Relaxed crystal structures

Rb2NaSbF6 (Fm-3m), relaxed in r2SCAN:
{"group": "Fm-3m", "cell": {"a": 8.88}, "sites": [["Rb", "8c", 0.25, 0.25, 0.25], ["Na", "4a", 0, 0, 0], ["Sb", "4b", 0.5, 0.5, 0.5], ["F", "24e", 0.2534, 0, 0]]}

RbTl2GaF6 (Fm-3m), relaxed in r2SCAN:
{"group": "Fm-3m", "cell": {"a": 8.988}, "sites": [["Tl", "8c", 0.25, 0.25, 0.25], ["Rb", "4a", 0, 0, 0], ["Ga", "4b", 0.5, 0.5, 0.5], ["F", "24e", 0.2896, 0, 0]]}

Rb2HgZnF6 (Fm-3m), relaxed in r2SCAN:
{"group": "Fm-3m", "cell": {"a": 8.623}, "sites": [["Rb", "8c", 0.25, 0.25, 0.25], ["Zn", "4a", 0, 0, 0], ["Hg", "4b", 0.5, 0.5, 0.5], ["F", "24e", 0.2344, 0, 0]]}

Rb2MgHgF6 (Fm-3m), relaxed in r2SCAN:
{"group": "Fm-3m", "cell": {"a": 8.563}, "sites": [["Rb", "8c", 0.25, 0.25, 0.25], ["Mg", "4a", 0, 0, 0], ["Hg", "4b", 0.5, 0.5, 0.5], ["F", "24e", 0.2323, 0, 0]]}

Rb2MgHgF6 (Fm-3m), relaxed in PBE0:
{"group": "Fm-3m", "cell": {"a": 8.608}, "sites": [["Rb", "8c", 0.25, 0.25, 0.25], ["Mg", "4a", 0, 0, 0], ["Hg", "4b", 0.5, 0.5, 0.5], ["F", "24e", 0.2328, 0, 0]]}

Rb2LiTlF6 (Fm-3m), relaxed in PBE0:
{"group": "Fm-3m", "cell": {"a": 8.567}, "sites": [["Rb", "8c", 0.25, 0.25, 0.25], ["Li", "4a", 0, 0, 0], ["Tl", "4b", 0.5, 0.5, 0.5], ["F", "24e", 0.2474, 0, 0]]}

Rb2YbZnF6 (Fm-3m), relaxed in r2SCAN:
{"group": "Fm-3m", "cell": {"a": 8.632}, "sites": [["Rb", "8c", 0.25, 0.25, 0.25], ["Zn", "4a", 0, 0, 0], ["Yb", "4b", 0.5, 0.5, 0.5], ["F", "24e", 0.2373, 0, 0]]}

Rb2HgBeF6 (Fm-3m), relaxed in r2SCAN:
{"group": "Fm-3m", "cell": {"a": 8.221}, "sites": [["Rb", "8c", 0.25, 0.25, 0.25], ["Be", "4a", 0, 0, 0], ["Hg", "4b", 0.5, 0.5, 0.5], ["F", "24e", 0.2186, 0, 0]]}

Rb2MgHgF6 (R-3m), relaxed in r2SCAN:
{"group": "R-3m", "cell": {"a": 6.146, "c": 30.734}, "sites": [["Rb", "6c", 0, 0, 0.1318], ["Rb", "6c", 0, 0, 0.2794], ["Hg", "6c", 0, 0, 0.4054], ["Mg", "3a", 0, 0, 0], ["Mg", "3b", 0, 0, 0.5], ["F", "18h", 0.151, 0.849, 0.4613], ["F", "18h", 0.1834, 0.8166, 0.6291]]}

Rb2MgHgF6 (P4/mmm), relaxed in r2SCAN:
{"group": "P4/mmm", "cell": {"a": 6.057, "c": 4.338}, "sites": [["Rb", "2e", 0, 0.5, 0.5], ["Mg", "1a", 0, 0, 0], ["Hg", "1c", 0.5, 0.5, 0], ["F", "1b", 0, 0, 0.5], ["F", "1d", 0.5, 0.5, 0.5], ["F", "4j", 0.2299, 0.2299, 0]]}
